Relaxed surfaces of ScBiS3 (Pnma)

Miller indices refer to the conventional cell with roughly a = 8.9 Å, b = 3.8 Å, c = 13.7 Å. A slab's termination, or an adsorbate's site, needn't be the most stable one. Unless it was free, the lattice is the bulk crystal's, which may come from another functional.

A (001) slab (4 Bi, 12 S and 4 Sc atoms), relaxed in r2SCAN+rVV10:
20
Lattice="3.8267 0 0 0 9.318 0 0 0 26.9216" pbc="T T F"
S 0.957 7.555 7.382
Bi 2.87 9.075 8.373
S 2.87 4.646 8.653
Sc 0.957 6.046 9.508
S 0.957 1.525 9.98
S 2.87 7.698 10.523
Sc 2.87 3.224 10.677
S 0.957 4.615 11.636
Bi 0.957 0.26 12.398
S 2.87 1.947 12.997
S 2.87 6.606 13.924
Bi 0.957 4.919 14.524
S 0.957 9.274 15.286
Sc 2.87 7.883 16.245
S 2.87 3.039 16.398
S 0.957 6.184 16.942
Sc 0.957 1.386 17.414
S 2.87 9.305 18.269
Bi 2.87 4.416 18.549
S 0.957 2.896 19.54
